Relaxed structures from a DFT study of an O vacancy near the interface of amorphous HfO2 on amorphous InGaZn4O7

They can include metastable forms and reference structures, such as a clean host or a free molecule. Learned potentials proposed many of the starting structures, and made any amorphous part.

A periodic cell (Ga11Hf40In11O156Zn44, charge +1, net moment 1 μB), relaxed in r2SCAN:
262
Lattice="11 0 0 0 11 0 0 0 26.5684" pbc="T T T"
O 2.952 6.513 0.609
O 10.933 7.165 0.567
In 1.297 2.66 0.811
O 6.708 9.11 0.852
O 9.635 9.543 0.858
O 1.811 9.999 1.016
Zn 0.026 10.874 1.007
Zn 7.285 7.195 1.104
O 6.15 5.621 1.31
Zn 2.87 8.434 1.315
Zn 5.861 1.834 1.4
Zn 3.247 0.264 1.529
O 1.293 4.598 1.461
In 7.986 10.583 1.622
Zn 4.366 5.976 1.908
O 10.716 1.62 1.998
Zn 10.048 7.957 2.136
O 5.029 0.158 2.259
O 2.501 1.868 2.381
Zn 5.596 9.209 2.506
O 7.65 1.437 2.581
O 5.335 3.327 2.55
O 8.822 4.152 2.701
Zn 6.855 4.452 2.724
O 4.274 7.897 2.69
O 8.355 7.266 2.773
Ga 9.202 2.395 2.864
Zn 1.458 5.219 3.24
O 7.114 9.927 3.549
O 3.422 5.532 3.606
Zn 0.93 1.869 3.689
In 3.667 3.217 3.68
O 0.06 6.488 3.683
O 10.273 9.226 3.779
Zn 6.038 0.553 4.041
In 8.975 5.744 4.149
O 1.687 3.557 4.419
Ga 3.748 7.225 4.39
O 2.282 8.453 4.352
O 9.971 1.91 4.538
Ga 0.442 8.005 4.584
Zn 8.237 8.768 4.552
O 7.012 4.923 4.657
Zn 10.154 10.961 4.695
O 4.947 2.023 4.944
O 1.263 0.33 5.119
Zn 6.256 3.374 5.475
O 5.075 7.464 5.609
O 8.341 7.244 5.702
Ga 2.091 9.721 5.706
Zn 0.949 4.694 5.934
O 9.954 4.975 5.898
O 8.872 10.396 6.037
Zn 9.5 3.07 6.142
Zn 6.431 6.138 6.134
O 6.008 10.865 6.157
O 0.569 8.665 6.315
O 2.14 6.085 6.504
Zn 4.624 1.196 6.685
Ga 1.174 1.411 6.671
O 7.7 2.423 6.685
Zn 5.419 9.044 6.686
Ga 7.63 0.504 6.864
O 0.402 3.026 6.944
O 5.255 4.491 6.872
O 3.393 9.58 6.958
O 2.831 1.162 7.437
In 9.32 6.488 7.41
Zn 10.151 9.644 7.355
Zn 3.6 5.235 7.48
O 0.115 0.327 7.73
Zn 1.925 7.513 7.816
O 7.507 5.514 7.958
O 6.347 8.346 8.306
O 5.218 1.943 8.44
In 6.513 3.607 8.414
Ga 2.69 10.481 8.553
O 7.688 0.228 8.676
Zn 0.639 3.892 8.747
O 10.696 5.603 8.731
O 9.471 8.361 8.654
O 2.591 4.119 8.94
O 3.544 6.859 8.909
O 1.517 9.064 8.907
Zn 3.345 2.341 9.209
Zn 4.652 8.369 9.428
Ga 0.243 0.941 9.468
Zn 5.778 0.535 9.627
O 4.223 10.255 9.646
In 6.681 6.418 9.653
In 7.725 9.318 9.749
O 10.659 2.605 9.837
O 2.038 0.768 9.88
O 5.347 4.824 10.06
In 10.972 8.952 10.34
Zn 8.319 1.333 10.393
O 7.382 3.078 10.387
O 10.081 10.878 10.367
In 3.315 5.47 10.494
Ga 10.302 5.915 10.488
O 6.064 8.003 10.849
O 8.436 6.091 10.855
O 4.102 2.072 11.044
O 0.58 7.1 11.056
O 6.967 10.963 11.079
Zn 5.614 3.297 11.398
O 8.972 8.83 11.447
Zn 8.435 4.226 11.613
In 3.348 10.976 11.567
O 10.434 4.546 11.731
Zn 10.784 2.617 11.804
O 1.595 9.777 11.935
O 2.3 4.574 12.116
O 3.742 6.866 12.135
Zn 2.094 7.935 12.17
Zn 9.386 10.601 12.245
O 9.102 1.582 12.306
Zn 2.771 2.651 12.41
Zn 8.325 7.366 12.523
Ga 5.188 7.948 12.579
O 4.749 9.741 12.605
Zn 6.419 10.777 12.936
O 1.044 1.804 12.986
Zn 0.599 5.424 13.078
O 5.165 3.993 13.185
O 6.579 7.027 13.407
O 3.739 0.94 13.482
O 8.201 4.087 13.549
Zn 3.509 5.111 13.64
Zn 1.047 10.85 13.697
O 6.561 1.604 13.788
O 1.407 7.105 13.775
Ga 8.295 2.255 13.876
Zn 6.508 5.088 13.949
O 9.567 6.652 13.86
O 10.214 9.956 13.875
Zn 10.759 8.104 14.329
O 7.203 9.585 14.288
O 2.978 3.2 14.414
O 10.958 4.247 14.633
Zn 4.106 10.258 14.615
Hf 4.831 2.235 14.693
O 4.549 8.202 14.731
O 2.204 9.724 14.88
Hf 1.162 2.675 14.997
O 9.345 1.517 15.2
Hf 9.29 5.231 15.304
Hf 2.603 7.707 15.401
Hf 8.778 10.309 15.396
O 3.128 5.751 15.465
Hf 6.547 7.84 15.521
O 0.996 0.846 15.632
O 7.277 5.879 15.594
O 4.787 0.683 16.036
O 5.126 3.76 16.072
O 8.497 8.327 16.123
O 8.21 3.739 16.226
O 0.669 7.927 16.152
O 7.559 0.457 16.555
O 10.276 9.973 16.663
O 1.866 3.288 16.824
Hf 1.337 10.246 16.867
O 5.421 6.565 17.018
O 5.911 9.101 17.018
Hf 3.407 4.626 17.144
O 9.808 5.988 17.085
Hf 8.761 2.058 17.236
O 2.932 8.754 17.173
Hf 6.624 4.719 17.364
Hf 10.141 7.979 17.477
Hf 5.867 0.067 17.668
O 1.982 0.644 18.116
O 10.28 3.485 18.085
Hf 4.505 7.931 18.167
O 10.19 1.007 18.31
O 7.295 2.897 18.358
O 3 6.227 18.356
Hf 0.949 2.26 18.517
O 4.924 4.289 18.52
O 0.42 9.297 18.66
O 7.722 5.859 18.762
O 8.791 8.659 18.931
O 7.528 0.314 19.018
O 4.739 9.881 18.98
O 5.118 1.496 19.212
O 2.346 3.788 19.214
Hf 9.624 5.099 19.167
O 0.226 6.687 19.225
Hf 9.371 10.605 19.589
O 5.62 7.386 19.824
Hf 4.214 3.227 20.087
Hf 1.845 5.657 20.072
Hf 7.676 7.592 20.212
Hf 7.248 2.019 20.321
O 8.678 3.645 20.438
Hf 1.124 8.839 20.428
O 0.681 1.961 20.526
Hf 4.406 10.986 20.577
O 2.723 7.538 20.7
O 2.449 10.326 20.702
O 10.976 4.632 20.755
O 9.012 1.142 20.874
O 9.003 6.371 20.947
O 5.92 3.431 21.12
O 10.901 10.366 21.06
O 3.395 1.681 21.226
O 3.537 4.92 21.25
O 8.402 9.544 21.307
O 6.214 0.534 21.433
Hf 10.086 2.743 21.552
Hf 4.718 7.381 21.672
Hf 1.647 0.768 21.949
O 4.812 9.43 21.863
O 10.991 7.936 22.026
O 6.783 7.932 22.101
O 1.399 5.86 22.351
Hf 10.219 5.887 22.474
Hf 6.751 9.994 22.586
O 7.806 2.515 22.742
O 5.749 5.898 22.666
O 1.678 3.012 22.883
Hf 9.991 9.896 22.892
O 10.843 1.109 23.009
Hf 6.504 4.071 22.99
Hf 2.841 4.516 23.133
O 1.442 9.715 23.091
O 10.305 3.918 23.236
O 3.611 7.428 23.381
Hf 1.57 7.672 23.435
O 8.296 5.479 23.475
O 4.595 3.484 23.642
O 8.314 10.873 23.633
O 8.913 8.255 23.756
O 2.53 0.799 23.884
Hf 7.155 7.083 24.063
O 5.699 0.652 24.3
O 6.178 8.955 24.415
Hf 0.436 2.474 24.523
O 10.973 6.721 24.495
Hf 7.716 1.536 24.628
O 2.466 5.678 24.79
Hf 4.046 1.92 24.91
Zn 9.097 4.169 24.931
O 10.736 9.782 24.882
O 7.138 3.6 25.002
O 9.484 2.12 25.185
O 5.638 6.165 25.247
Hf 1.794 10.385 25.17
O 2.072 8.347 25.294
Hf 3.921 7.136 25.417
O 2.321 2.973 25.495
Hf 9.851 8.128 25.643
O 10.947 4.142 25.794
O 8.155 7.099 25.926
Hf 5.628 10.171 25.907
O 3.74 0.176 26.075
O 0.782 0.972 26.059
Zn 5.905 4.452 26.291
O 5.011 2.719 26.448
Hf 1.083 5.732 26.356
O 7.105 0.584 26.486
O 4.375 8.697 26.528

A periodic cell (Ga11Hf40In11O156Zn44, charge +2), relaxed in HSE06:
262
Lattice="11 0 0 0 11 0 0 0 26.5684" pbc="T T T"
O 2.924 6.585 0.531
O 10.912 7.245 0.534
In 1.247 2.776 0.769
O 6.649 9.172 0.834
O 9.604 9.623 0.87
O 1.762 10.105 0.977
Zn 10.975 10.991 0.999
Zn 7.265 7.264 1.092
Zn 2.792 8.516 1.16
O 6.112 5.697 1.307
Zn 5.852 1.904 1.384
O 1.272 4.705 1.409
Zn 3.192 0.38 1.519
In 7.935 10.636 1.591
Zn 4.317 6.08 1.81
O 10.694 1.753 1.979
Zn 10.033 8.006 2.126
O 4.968 0.254 2.269
O 2.476 2.021 2.317
O 7.637 1.508 2.464
Zn 5.524 9.321 2.456
O 5.367 3.358 2.599
O 8.802 4.273 2.624
O 4.144 8.052 2.623
Zn 6.834 4.551 2.727
Ga 9.144 2.505 2.799
O 8.329 7.334 2.78
Zn 1.444 5.356 3.178
O 3.456 5.582 3.519
O 7.065 9.997 3.525
In 3.648 3.288 3.617
O 0.034 6.626 3.605
Zn 0.885 2.01 3.674
O 10.243 9.331 3.776
Zn 5.949 0.595 4.029
In 9.015 5.79 4.119
Ga 3.828 7.268 4.268
O 1.696 3.725 4.371
O 9.76 2.059 4.497
Zn 8.22 8.793 4.48
Ga 0.404 8.159 4.558
Zn 10.137 0.103 4.726
O 7.084 4.9 4.677
O 2.261 8.134 4.777
O 1.043 0.567 4.944
O 4.905 2.1 4.967
Zn 6.238 3.411 5.496
O 5.141 7.456 5.495
O 8.31 7.254 5.675
O 10.027 5.025 5.891
Zn 0.997 4.683 5.959
O 8.857 10.425 6.037
Zn 9.507 3.121 6.12
Zn 6.523 6.178 6.094
O 5.961 10.847 6.157
O 0.194 8.145 6.413
Ga 1.183 1.276 6.591
Ga 2.11 7.974 6.648
Zn 4.585 1.182 6.657
O 7.687 2.419 6.744
Zn 5.393 9 6.653
Ga 7.591 0.488 6.86
O 0.493 2.972 6.941
O 2.113 6.096 6.862
O 5.338 4.591 6.954
In 9.451 6.582 7.325
O 3.437 9.08 7.261
Zn 10.125 9.604 7.338
O 2.825 0.904 7.381
O 0.109 0.257 7.716
Zn 3.688 5.23 7.686
O 7.714 5.449 8.005
O 6.326 8.229 8.281
O 5.21 1.939 8.415
In 6.587 3.565 8.407
Ga 2.655 10.309 8.516
O 7.611 0.148 8.663
Zn 0.718 3.824 8.729
O 9.401 8.35 8.691
O 10.871 5.667 8.753
O 1.373 8.923 8.847
O 2.665 4.034 9.024
Zn 1.527 6.908 8.998
Zn 3.34 2.204 9.199
O 3.475 6.72 9.191
Ga 0.247 0.915 9.421
Zn 4.623 8.299 9.36
Zn 5.739 0.476 9.584
In 6.768 6.38 9.589
O 4.194 10.188 9.663
O 2.03 0.653 9.838
O 10.735 2.587 9.832
In 7.676 9.265 9.75
O 5.481 4.764 10.068
Zn 8.307 1.24 10.4
O 7.421 2.995 10.371
In 10.912 9.011 10.397
O 10.049 10.923 10.373
Ga 10.276 5.865 10.503
In 3.521 5.247 10.686
O 6.091 7.922 10.805
O 8.458 6.05 10.869
O 0.634 7.083 10.883
O 4.109 2.002 11.037
O 6.94 10.906 11.071
Zn 5.679 3.144 11.417
O 8.977 8.814 11.446
Zn 8.448 4.165 11.612
In 3.337 10.898 11.553
O 10.456 4.51 11.722
Zn 10.786 2.559 11.799
O 1.574 9.696 11.885
O 2.307 4.485 12.179
O 3.767 6.792 12.193
Zn 2.12 7.868 12.17
O 9.088 1.567 12.325
Zn 9.326 10.588 12.282
Zn 2.794 2.554 12.45
Zn 8.325 7.345 12.539
Ga 5.213 7.895 12.529
O 4.73 9.662 12.578
Zn 6.367 10.752 12.939
O 1.043 1.743 12.983
O 5.149 3.959 13.146
Zn 0.583 5.356 13.135
O 6.579 7.013 13.404
O 3.773 0.874 13.452
O 8.175 4.054 13.53
Zn 3.497 5.025 13.718
O 1.382 7.066 13.745
Zn 1.013 10.81 13.711
O 6.547 1.593 13.763
O 9.578 6.602 13.841
Ga 8.284 2.232 13.903
Zn 6.49 5.06 13.934
O 10.19 9.921 13.877
O 7.21 9.581 14.275
O 2.975 3.11 14.442
Zn 10.741 8.067 14.357
O 10.921 4.185 14.632
Zn 4.082 10.209 14.624
Hf 4.83 2.197 14.714
O 4.537 8.188 14.769
O 2.174 9.676 14.852
Hf 1.136 2.62 15.002
O 9.334 1.493 15.216
Hf 9.256 5.195 15.302
Hf 2.587 7.678 15.397
Hf 8.771 10.282 15.422
O 3.083 5.717 15.482
Hf 6.533 7.829 15.524
O 0.983 0.799 15.624
O 7.257 5.858 15.576
O 4.772 0.657 16.034
O 5.109 3.746 16.057
O 0.661 7.878 16.148
O 8.493 8.302 16.11
O 8.168 3.704 16.203
O 7.539 0.446 16.549
O 10.282 9.926 16.667
O 1.823 3.259 16.808
Hf 1.334 10.215 16.878
O 5.425 6.572 17.01
O 5.92 9.099 17.027
O 9.771 5.961 17.062
O 2.93 8.749 17.145
Hf 3.364 4.601 17.168
Hf 8.728 2.046 17.259
Hf 6.599 4.719 17.353
Hf 10.146 7.945 17.492
Hf 5.855 0.068 17.673
O 1.962 0.628 18.107
O 10.246 3.459 18.078
Hf 4.502 7.941 18.148
O 10.181 0.986 18.29
O 2.98 6.232 18.334
O 7.29 2.943 18.372
Hf 0.925 2.243 18.497
O 4.901 4.29 18.499
O 0.459 9.247 18.651
O 7.706 5.883 18.75
O 8.788 8.678 18.919
O 7.527 0.381 18.999
O 4.722 9.894 18.97
O 5.095 1.514 19.197
O 2.339 3.805 19.156
Hf 9.601 5.089 19.151
O 0.18 6.641 19.158
Hf 9.341 10.627 19.598
O 5.599 7.4 19.808
Hf 1.82 5.676 20.041
Hf 4.189 3.245 20.082
Hf 7.663 7.584 20.169
Hf 7.238 2.069 20.342
Hf 1.137 8.897 20.442
O 0.684 1.976 20.501
O 8.673 3.675 20.451
Hf 4.402 0.023 20.563
O 10.972 4.644 20.73
O 2.702 7.551 20.671
O 2.455 10.364 20.73
O 9.007 1.187 20.863
O 9.001 6.388 20.916
O 10.889 10.408 21.037
O 5.893 3.487 21.098
O 3.391 1.709 21.225
O 3.465 4.897 21.239
O 8.404 9.584 21.291
O 6.207 0.563 21.411
Hf 10.108 2.774 21.528
Hf 4.706 7.439 21.656
O 4.83 9.466 21.831
Hf 1.638 0.812 21.959
O 10.982 7.97 22.002
O 6.788 7.948 22.061
O 1.364 5.895 22.335
Hf 10.197 5.918 22.447
Hf 6.764 10.011 22.541
O 7.723 2.551 22.717
O 5.691 5.957 22.67
O 1.601 3.015 22.833
Hf 9.983 9.957 22.879
O 10.814 1.144 22.992
Hf 6.452 4.124 22.975
Hf 2.771 4.516 23.119
O 1.38 9.765 23.086
O 10.264 3.961 23.21
O 3.576 7.551 23.346
Hf 1.534 7.708 23.425
O 8.264 5.534 23.453
O 4.545 3.535 23.624
O 8.287 10.924 23.605
O 8.895 8.325 23.746
O 2.511 0.838 23.886
Hf 7.147 7.141 24.05
O 5.652 0.733 24.295
O 6.163 9.011 24.367
Hf 0.381 2.525 24.504
O 10.931 6.779 24.479
Hf 7.673 1.583 24.59
O 2.432 5.77 24.723
Hf 4.014 1.982 24.919
Zn 9.054 4.218 24.908
O 10.701 9.867 24.889
O 7.095 3.651 24.974
O 9.437 2.186 25.158
O 5.626 6.233 25.238
Hf 1.749 10.447 25.172
Hf 3.908 7.198 25.344
O 2.019 8.403 25.285
O 2.281 3.073 25.422
Hf 9.823 8.208 25.633
O 10.916 4.204 25.77
O 8.133 7.177 25.915
Hf 5.599 10.236 25.853
O 0.757 1.071 26.046
O 3.719 0.25 26.08
Zn 5.883 4.518 26.272
Hf 1.046 5.813 26.295
O 7.078 0.611 26.436
O 4.338 8.764 26.448
O 4.965 2.801 26.458

A periodic cell (Ga11Hf40In11O156Zn44, charge +1, net moment 1 μB), relaxed in HSE06:
262
Lattice="11 0 0 0 11 0 0 0 26.5684" pbc="T T T"
O 4.361 8.669 0.004
O 2.942 6.499 0.607
O 10.949 7.155 0.573
In 1.35 2.645 0.786
O 6.668 9.05 0.914
O 9.641 9.519 0.935
O 1.801 9.988 1.01
Zn 0.013 10.878 0.986
Zn 7.321 7.153 1.127
O 6.127 5.614 1.338
Zn 5.923 1.777 1.422
O 1.28 4.57 1.422
Zn 2.838 8.41 1.358
Zn 3.259 0.237 1.519
In 7.948 10.502 1.668
O 10.787 1.624 1.991
Zn 4.38 6.091 1.974
Zn 10.138 7.93 2.216
O 5.033 0.107 2.266
O 2.554 1.871 2.334
O 7.754 1.395 2.475
O 5.419 3.246 2.587
Zn 5.526 9.117 2.566
O 8.866 4.133 2.683
Zn 6.889 4.433 2.714
Ga 9.25 2.376 2.817
O 8.406 7.239 2.776
O 4.117 7.897 2.84
Zn 1.453 5.221 3.181
In 3.699 3.212 3.622
O 3.435 5.448 3.574
O 7.059 9.883 3.593
Zn 0.967 1.845 3.665
O 0.106 6.539 3.671
O 10.272 9.192 3.928
Zn 5.828 0.389 4.137
In 9.021 5.719 4.128
O 1.715 3.535 4.346
O 9.969 1.891 4.516
O 7.079 4.87 4.64
O 2.193 8.422 4.576
Zn 8.24 8.736 4.565
Ga 3.548 7.023 4.652
Zn 10.15 10.961 4.743
Ga 0.411 7.981 4.788
O 4.932 2.04 4.962
O 1.279 0.339 5.062
Ga 2.776 10.077 5.221
Zn 6.292 3.351 5.463
O 5.05 7.4 5.637
O 8.281 7.181 5.684
O 10.042 4.957 5.843
Zn 1.044 4.677 5.854
Zn 9.543 3.069 6.104
Zn 6.501 6.142 6.08
O 8.865 10.376 6.078
O 2.39 6.1 6.172
O 5.971 10.838 6.223
Ga 1.184 1.358 6.636
O 0.095 7.941 6.589
Zn 4.651 1.258 6.715
O 7.733 2.4 6.688
Zn 5.329 8.967 6.764
Ga 7.621 0.482 6.881
O 0.487 3.015 6.898
O 5.331 4.497 6.871
O 3.268 9.453 6.941
In 9.462 6.554 7.322
O 2.843 1.095 7.389
Zn 10.171 9.575 7.362
Zn 3.688 5.314 7.462
Zn 1.994 7.698 7.563
O 0.066 0.327 7.678
O 7.619 5.515 7.971
In 6.561 3.656 8.406
O 6.258 8.329 8.377
O 5.22 2.011 8.455
Ga 2.666 10.463 8.515
O 7.632 0.233 8.692
Zn 0.644 3.892 8.704
O 10.688 5.581 8.72
O 9.345 8.396 8.724
O 3.461 6.882 8.762
O 2.605 4.159 8.902
O 1.416 9.131 8.862
Zn 3.325 2.366 9.193
Ga 0.247 0.931 9.421
Zn 5.742 0.537 9.591
In 6.756 6.479 9.591
Zn 4.573 8.306 9.617
O 4.188 10.246 9.644
O 2.045 0.809 9.818
O 10.688 2.602 9.803
In 7.668 9.356 9.802
O 5.363 4.928 10.036
In 10.857 8.948 10.254
Zn 8.285 1.347 10.412
O 7.371 3.116 10.381
In 3.313 5.548 10.421
O 10.081 10.914 10.355
Ga 10.298 5.925 10.456
O 8.453 6.101 10.858
O 6.221 8.035 10.886
O 4.071 2.131 11.037
O 0.504 7.165 11.049
O 6.924 0.023 11.079
Zn 5.577 3.374 11.358
O 8.967 8.896 11.48
In 3.361 0.026 11.552
Zn 8.463 4.25 11.603
O 3.745 7.306 11.591
O 10.486 4.564 11.702
Zn 10.786 2.624 11.764
O 1.603 9.922 11.971
Zn 2.031 8.05 12.084
O 2.442 4.716 12.154
O 9.107 1.607 12.304
Zn 9.471 10.634 12.255
Zn 2.773 2.714 12.417
Zn 8.309 7.393 12.497
Ga 5.193 8.011 12.552
O 4.779 9.81 12.617
Zn 6.449 10.815 12.948
O 1.05 1.889 12.989
Zn 0.62 5.464 13.056
O 5.175 4.002 13.2
O 6.551 7.035 13.389
O 3.762 0.988 13.464
O 8.22 4.102 13.536
O 1.472 7.15 13.705
Zn 1.077 10.887 13.713
O 6.588 1.621 13.83
Zn 3.514 4.987 13.809
O 9.568 6.674 13.848
Ga 8.313 2.276 13.878
Zn 6.533 5.104 13.932
O 10.23 9.98 13.908
Zn 10.777 8.113 14.296
O 7.216 9.595 14.305
O 2.964 3.174 14.452
O 10.971 4.29 14.626
O 4.538 8.148 14.638
Zn 4.109 10.279 14.583
Hf 4.845 2.229 14.708
O 2.237 9.746 14.906
Hf 1.13 2.684 15.015
O 9.352 1.546 15.209
Hf 9.292 5.257 15.296
Hf 2.609 7.717 15.371
Hf 8.795 10.301 15.425
O 3.083 5.754 15.533
Hf 6.556 7.853 15.499
O 0.987 0.843 15.621
O 7.279 5.896 15.584
O 4.804 0.678 16.029
O 5.095 3.773 16.083
O 0.667 7.925 16.106
O 8.504 8.333 16.131
O 8.203 3.767 16.225
O 7.588 0.451 16.59
O 10.29 9.966 16.7
O 1.839 3.284 16.84
Hf 1.351 10.234 16.865
O 5.426 6.562 17.017
O 5.889 9.099 16.988
O 9.812 5.99 17.08
Hf 8.77 2.086 17.227
Hf 3.38 4.617 17.21
O 2.949 8.717 17.151
Hf 6.614 4.723 17.36
Hf 10.171 7.966 17.483
Hf 5.87 0.056 17.673
O 1.961 0.642 18.11
O 10.272 3.479 18.076
Hf 4.514 7.918 18.164
O 10.156 1.007 18.335
O 7.28 2.866 18.34
O 3.016 6.225 18.426
Hf 0.927 2.247 18.532
O 4.922 4.271 18.536
O 0.509 9.225 18.635
O 7.72 5.843 18.76
O 8.832 8.633 18.953
O 4.729 9.874 18.97
O 7.48 0.261 19.056
O 5.112 1.483 19.223
O 2.345 3.782 19.209
Hf 9.612 5.089 19.175
O 0.217 6.638 19.229
Hf 9.329 10.599 19.607
O 5.626 7.398 19.84
Hf 4.207 3.214 20.108
Hf 1.827 5.636 20.116
Hf 7.683 7.594 20.239
Hf 7.223 2.001 20.316
O 8.669 3.611 20.424
Hf 1.12 8.834 20.445
O 0.66 1.942 20.535
Hf 4.401 10.97 20.58
O 2.444 10.314 20.732
O 10.955 4.61 20.767
O 2.684 7.51 20.786
O 8.977 1.122 20.888
O 8.987 6.343 20.959
O 5.915 3.41 21.132
O 10.869 10.331 21.053
O 3.384 1.662 21.218
O 3.507 4.864 21.285
O 8.375 9.517 21.311
O 6.191 0.525 21.453
Hf 10.059 2.718 21.559
Hf 4.725 7.368 21.695
O 4.817 9.414 21.86
Hf 1.638 0.764 21.967
O 10.991 7.892 22.027
O 6.778 7.916 22.13
O 1.384 5.806 22.379
Hf 10.208 5.865 22.487
Hf 6.735 9.984 22.605
O 5.75 5.877 22.676
O 7.801 2.503 22.764
O 1.653 2.95 22.881
Hf 9.994 9.865 22.914
O 10.831 1.082 23.017
Hf 6.496 4.048 23.008
O 1.377 9.691 23.098
O 10.286 3.893 23.233
Hf 2.818 4.452 23.168
O 3.628 7.431 23.399
Hf 1.584 7.637 23.421
O 8.293 5.462 23.495
O 4.588 3.45 23.65
O 8.312 10.853 23.635
O 8.92 8.241 23.779
O 2.564 0.739 23.874
Hf 7.154 7.066 24.087
O 5.704 0.615 24.309
O 6.171 8.931 24.436
Hf 0.407 2.46 24.528
O 10.981 6.72 24.505
Hf 7.707 1.503 24.644
O 2.471 5.674 24.783
Hf 4.061 1.876 24.919
Zn 9.079 4.143 24.938
O 10.723 9.781 24.925
O 7.12 3.572 25.016
O 9.468 2.104 25.204
Hf 1.788 10.36 25.171
O 5.636 6.147 25.262
O 2.082 8.336 25.274
O 2.33 2.965 25.448
Hf 3.918 7.126 25.435
Hf 9.859 8.115 25.673
O 10.95 4.134 25.768
O 8.164 7.087 25.939
Hf 5.625 10.129 25.939
O 3.743 0.141 26.076
O 0.798 0.977 26.05
Zn 5.875 4.425 26.316
Hf 1.081 5.723 26.339
O 7.115 0.499 26.48
O 5.015 2.665 26.467
